Relaxed surfaces of Hg7LiS8Zn7GdSe8 (Cm)

Miller indices refer to the conventional cell with roughly a = 14.2 Å, b = 8.2 Å, c = 14.1 Å, beta = 109.4°. A slab's termination, or an adsorbate's site, needn't be the most stable one. Unless it was free, the lattice is the bulk crystal's, which may come from another functional.

A (010) slab (3 Gd, 21 Hg, 3 Li, 24 S, 24 Se and 21 Zn atoms, net moment 21 μB), relaxed in r2SCAN+rVV10 with the first 32 atoms held:
96
Lattice="14.169 0 0 -4.7464 13.3917 0 0 0 25.7522" pbc="T T F"
Hg 7.103 0.012 11.779
Li 14.129 0.062 11.779
Se -0.214 2.59 11.779
Se 7.007 2.715 11.779
Zn 9.363 3.473 11.779
Gd 2.309 3.613 11.779
S 9.38 5.796 11.779
S 2.284 6.211 11.779
Hg 11.734 6.834 11.779
Hg 4.765 6.963 11.779
Se -2.452 9.452 11.779
Se 4.658 9.559 11.779
Zn -0.087 10.236 11.779
Zn 7.032 10.302 11.779
S -0.075 12.537 11.779
S 7.182 12.578 11.779
Se 10.641 2.563 13.674
Hg 8.104 6.87 13.707
S -3.725 12.569 13.711
Hg 5.755 13.149 13.728
Zn 5.843 3.479 13.837
Zn 12.927 3.479 13.81
S -1.289 5.808 13.832
S 5.796 5.808 13.815
Se 1.085 9.475 13.832
Se 8.17 9.475 13.815
Zn 3.439 10.274 13.836
Zn 10.524 10.274 13.811
Hg 1.019 6.87 13.94
S 3.359 12.569 13.936
Hg -1.33 13.149 13.92
Se 3.556 2.563 13.973
S 2.226 5.849 7.435
S -0.034 12.564 7.379
Gd 9.586 3.436 7.468
S 9.454 5.994 7.495
S 6.94 12.577 7.53
Se -0.193 2.744 7.646
Se 7.06 2.693 7.641
Se -2.521 9.612 7.629
Se 4.597 9.521 7.652
Li 6.742 0.191 7.966
Zn 1.953 3.713 8.118
Hg 4.315 7.028 8.151
Zn -0.357 10.516 8.158
Hg 13.814 0.194 8.33
Hg 11.602 7.181 8.258
Zn 6.724 10.44 8.258
Se 3.599 2.637 9.518
Hg 1.12 6.84 9.468
Hg -1.122 13.223 9.471
Zn 5.976 3.485 9.641
Hg 8.24 6.692 9.627
S 3.382 12.59 9.625
Zn 12.929 3.446 9.736
S 5.852 5.815 9.743
Zn -3.603 10.307 9.72
Zn 3.475 10.296 9.692
Se 10.609 2.613 9.849
S -1.206 5.783 9.778
Se 8.236 9.392 9.801
Se 1.113 9.453 9.76
Hg 5.799 13.209 9.774
S -3.561 12.595 9.949
Se 0.015 2.639 15.755
Se -2.386 9.396 15.769
Se 4.694 9.403 15.792
Se 6.837 2.522 15.873
S 2.289 5.786 15.86
S 9.302 6.098 15.921
Zn -0.047 10.244 15.935
Zn 7.04 10.261 15.901
S 0.061 12.536 15.899
S 7.057 12.565 15.853
Zn 2.334 3.468 15.954
Gd 9.405 3.499 15.98
Hg -2.37 6.728 16.025
Hg 4.647 6.747 15.968
Hg -4.644 13.316 15.963
Li 2.289 13.343 16.012
Zn 10.32 10.434 17.345
Zn 3.168 10.453 17.332
Hg 3.251 0.3 17.437
Zn 12.789 3.635 17.397
Zn 5.42 3.702 17.378
Hg 10.127 0.11 17.466
Hg 0.76 7.018 17.484
Hg 7.615 7.2 17.609
Se 1.063 9.488 17.973
Se 8.15 9.635 17.991
Se 3.326 2.801 18.069
S -1.295 5.772 18.107
S 5.675 5.821 18.125
S -3.626 12.537 18.122
S 3.272 12.544 18.074
Se 10.79 2.589 18.19

A (010) slab (3 Gd, 21 Hg, 3 Li, 24 S, 24 Se and 21 Zn atoms, net moment 21 μB), relaxed in r2SCAN+rVV10 with the first 48 atoms held:
96
Lattice="14.169 0 0 -4.7464 13.3917 0 0 0 27.9461" pbc="T T F"
Se 3.556 2.563 11.779
Hg 1.019 6.87 11.812
S 3.359 12.569 11.816
Hg -1.33 13.149 11.832
Zn 5.843 3.479 11.915
Zn 12.927 3.479 11.942
S -1.289 5.808 11.92
S 5.796 5.808 11.937
Se 1.085 9.475 11.92
Se 8.17 9.475 11.937
Zn 3.439 10.274 11.916
Zn 10.524 10.274 11.941
Hg 8.104 6.87 12.045
S -3.725 12.569 12.041
Hg 5.755 13.149 12.024
Se 10.641 2.563 12.078
Hg 7.103 0.012 13.973
Li 14.129 0.062 13.973
Se -0.214 2.59 13.973
Se 7.007 2.715 13.973
Zn 9.363 3.473 13.973
Gd 2.309 3.613 13.973
S 9.38 5.796 13.973
S 2.284 6.211 13.973
Hg 11.734 6.834 13.973
Hg 4.765 6.963 13.973
Se -2.452 9.452 13.973
Se 4.658 9.559 13.973
Zn -0.087 10.236 13.973
Zn 7.032 10.302 13.973
S -0.075 12.537 13.973
S 7.182 12.578 13.973
Se 10.641 2.563 15.868
Hg 8.104 6.87 15.901
S -3.725 12.569 15.905
Hg 5.755 13.149 15.922
Zn 5.843 3.479 16.031
Zn 12.927 3.479 16.004
S -1.289 5.808 16.026
S 5.796 5.808 16.009
Se 1.085 9.475 16.026
Se 8.17 9.475 16.009
Zn 3.439 10.274 16.03
Zn 10.524 10.274 16.005
Hg 1.019 6.87 16.134
S 3.359 12.569 16.13
Hg -1.33 13.149 16.114
Se 3.556 2.563 16.167
Se 10.643 2.848 7.6
S -1.648 5.787 7.808
Se 0.936 9.663 7.838
S 2.997 12.538 7.788
Hg 9.503 0.668 8.025
Hg 0.1 7.365 8.068
Zn 12.709 3.703 8.538
Zn 3.068 10.465 8.546
S 6.717 12.456 9.536
S 2.041 5.759 9.585
S 9.019 6.329 9.739
S -0.229 12.682 9.734
Li 6.714 0.102 9.857
Se 6.801 2.679 9.864
Gd 9.249 3.747 9.892
Se 4.578 9.24 9.943
Se -2.546 9.581 9.9
Zn -0.255 10.446 9.913
Se -0.063 2.484 9.984
Hg 11.436 7.022 10.001
Zn 2.007 3.642 10.339
Zn 6.646 10.362 10.346
Hg 4.15 6.584 10.355
Hg 8.829 13.07 10.408
Hg 8.829 13.07 17.538
Zn 2.007 3.642 17.607
Hg 4.15 6.584 17.591
Zn 6.646 10.362 17.6
Hg 11.436 7.022 17.945
Se -0.063 2.484 17.962
Se 4.578 9.24 18.003
Se -2.546 9.581 18.046
Zn -0.255 10.446 18.033
Li 6.714 0.102 18.089
Se 6.801 2.679 18.082
Gd 9.249 3.747 18.054
S 9.019 6.329 18.207
S -0.229 12.682 18.212
S 2.041 5.759 18.361
S 6.717 12.456 18.41
Zn 12.709 3.703 19.408
Zn 3.068 10.465 19.4
Hg 9.503 0.668 19.921
Hg 0.1 7.365 19.878
S -1.648 5.787 20.138
Se 0.936 9.663 20.108
S 2.997 12.538 20.158
Se 10.643 2.848 20.346

A (11-3) slab (3 Gd, 21 Hg, 3 Li, 24 S, 24 Se and 21 Zn atoms, net moment 21 μB), relaxed in r2SCAN+rVV10 with the first 32 atoms held:
96
Lattice="8.1799 0 0 -0.0159 23.1444 0 0 0 26.0409" pbc="T T F"
Hg 8.102 17.307 11.846
Se 1.993 21.873 11.788
Zn 4.065 0.126 11.869
Zn 8.105 0.098 11.883
Gd 4.047 11.697 11.86
Se 6.053 21.818 11.853
S 6.054 4.193 11.975
Se 6.224 10.049 11.978
Se 1.862 10.077 11.964
Zn 8.137 11.607 11.96
Hg 4.03 17.404 11.96
S 2.002 4.298 12.089
Hg 4.108 5.791 12.086
S 1.991 15.844 12.124
S 6.049 15.827 12.099
Hg 8.025 5.653 12.299
S 8.117 18.968 13.832
Se 4.033 1.549 13.893
Se 8.123 1.545 13.917
Zn 6.074 2.969 13.92
Hg 2.086 20.414 13.937
Zn 1.991 2.962 13.962
Se 8.116 13.093 13.951
Zn 1.977 14.492 14.015
Zn 6.079 14.514 14.023
Hg 5.941 20.36 14.012
S 3.897 7.241 14.137
Li 2.012 8.685 14.076
S 0.107 7.281 14.154
Se 4.031 13.148 14.176
S 3.997 18.728 14.156
Hg 6.077 8.406 14.252
Gd -0.004 6.407 7.635
Se 6.126 4.688 7.695
Se 1.983 16.055 7.712
Se 6.069 16.062 7.7
Se 2.001 4.572 7.797
S 1.776 9.61 7.794
S 6.273 9.636 7.798
S 2.012 21.522 7.771
S 6.054 21.51 7.793
Hg 4.021 10.553 8.083
Zn 4.065 5.589 8.356
Zn 4.026 17.142 8.377
Zn 8.115 17.139 8.362
Hg 8.139 22.741 8.437
Hg 4.025 22.819 8.475
Hg 8.127 11.17 8.551
S 4.013 12.858 9.471
Li 6.132 3.043 9.815
Se 8.119 19.006 9.842
Zn 1.992 20.408 9.776
Zn 6.067 20.416 9.796
Se 4.029 7.409 9.94
Hg 2.054 14.592 9.892
Hg 5.981 14.572 9.856
Se 4.027 18.994 9.885
S 7.989 1.488 10.013
S 4.165 1.569 10.024
Hg 1.948 2.81 9.997
Zn 1.93 8.692 9.976
Zn 6.129 8.679 9.953
S 8.11 13.021 10.075
Se 8.123 7.295 10.162
Se 6.095 4.51 15.841
Se 2 4.444 15.913
Zn 4.023 5.886 16.025
Zn 8.167 5.902 16.029
S 2.017 10.099 16.033
Se 5.959 15.957 15.987
Gd 0.031 17.484 16.019
Se 2.119 15.747 16.12
Zn 3.945 17.363 16.07
S 1.989 21.782 16.088
S 6.046 21.767 16.119
Hg 8.119 0.201 16.229
Hg 4.04 0.257 16.217
S 6.111 10.091 16.181
Hg 0.009 11.627 16.373
Hg 4.021 11.399 16.788
Zn 1.984 8.299 17.417
Zn 6.111 8.252 17.527
Zn 5.995 20.009 17.528
Zn 2.033 20.055 17.531
Hg 6.09 2.681 17.645
Hg 1.982 2.593 17.728
Li 5.975 14.367 17.891
Se 4.027 7.182 18.079
Se 8.161 7.152 18.11
Se 3.998 18.807 18.072
Se 8.112 19.093 18.278
S 4.07 1.444 18.427
S 8.095 1.423 18.427
S 7.845 13.028 18.389
Hg 1.963 13.384 18.458
S 4.25 12.961 18.656

A (101) slab (3 Gd, 21 Hg, 3 Li, 24 S, 24 Se and 21 Zn atoms, net moment 21 μB), relaxed in r2SCAN+rVV10 with the first 32 atoms held:
96
Lattice="8.1783 0 0 0 23.1761 0 0 0 25.971" pbc="T T F"
S 2.036 7.204 11.784
S 6.142 7.204 11.784
S 1.932 18.703 11.8
S 6.246 18.703 11.8
Zn 0 11.465 11.939
Se 1.895 13.033 11.935
Se 6.283 13.033 11.935
Li 0 17.325 11.909
Hg 4.089 17.403 11.902
Hg 4.089 5.676 11.958
Zn 0 23.021 11.998
Se 2.053 1.241 12.054
Se 6.125 1.241 12.054
Hg 0 5.696 12.13
Gd 4.089 11.409 12.07
Zn 4.089 23.01 12.072
Hg 2.141 20.323 13.658
Hg 6.038 20.323 13.658
S 0 10.136 13.845
Se 0 15.723 13.872
S 0 21.7 13.883
Hg 1.928 8.474 13.984
Hg 6.25 8.474 13.984
Zn 2.031 14.37 14.003
Zn 6.147 14.37 14.003
S 4.089 21.817 14.016
Zn 2.057 2.7 14.067
Zn 6.121 2.7 14.067
Se 4.089 4.149 14.086
Se 4.089 15.761 14.052
Se 0 4.108 14.187
S 4.089 9.887 14.177
S 2.014 1.532 7.53
S 6.164 1.532 7.53
S 2.289 12.876 7.548
S 5.889 12.876 7.548
Hg 0 12.411 7.693
Gd 0 5.25 7.781
Se 2.042 18.883 7.83
Se 6.136 18.883 7.83
Se 2.021 7.072 7.862
Se 6.157 7.072 7.862
Li 4.089 11.459 8.082
Hg 0 0.231 8.3
Hg 4.089 0.285 8.291
Zn 4.089 17.776 8.44
Zn 4.089 6.062 8.473
Zn 0 17.772 8.485
Hg 1.987 14.556 9.304
Hg 6.191 14.556 9.304
Hg 2.101 2.592 9.836
Hg 6.077 2.592 9.836
S 4.089 4.241 9.809
S 4.089 15.938 9.766
Zn 1.906 8.579 9.895
Zn 6.272 8.579 9.895
Se 4.089 9.751 9.855
Se 0 10.072 9.884
S 0 15.98 9.863
Zn 2.055 20.087 9.934
Zn 6.123 20.087 9.934
Se 0 21.536 10.041
S 0 4.141 10.052
Se 4.089 21.567 10.06
S 2.141 1.308 15.886
S 6.037 1.308 15.886
S 2.055 12.938 15.882
S 6.123 12.938 15.882
Se 2.224 18.816 16.008
Se 5.954 18.816 16.008
Se 2.03 6.922 16.094
Se 6.149 6.922 16.094
Hg 0 11.372 16.104
Zn 4.089 17.224 16.075
Hg 0 23.121 16.128
Li 4.089 23.099 16.131
Zn 4.089 5.528 16.164
Gd 0 17.262 16.178
Zn 0 5.514 16.263
Hg 4.089 11.428 16.32
Hg 2.043 3.152 17.508
Hg 6.136 3.152 17.508
Hg 2.113 14.764 17.541
Hg 6.065 14.764 17.541
Zn 2.046 8.793 17.582
Zn 6.132 8.793 17.582
Zn 2.158 20.673 17.576
Zn 6.021 20.673 17.576
S 4.089 16.106 18.125
S 0 4.374 18.239
S 4.089 4.433 18.164
Se 0 9.881 18.243
Se 0 21.527 18.213
Se 4.089 21.765 18.295
Se 4.089 9.817 18.354
S 0 15.805 18.391
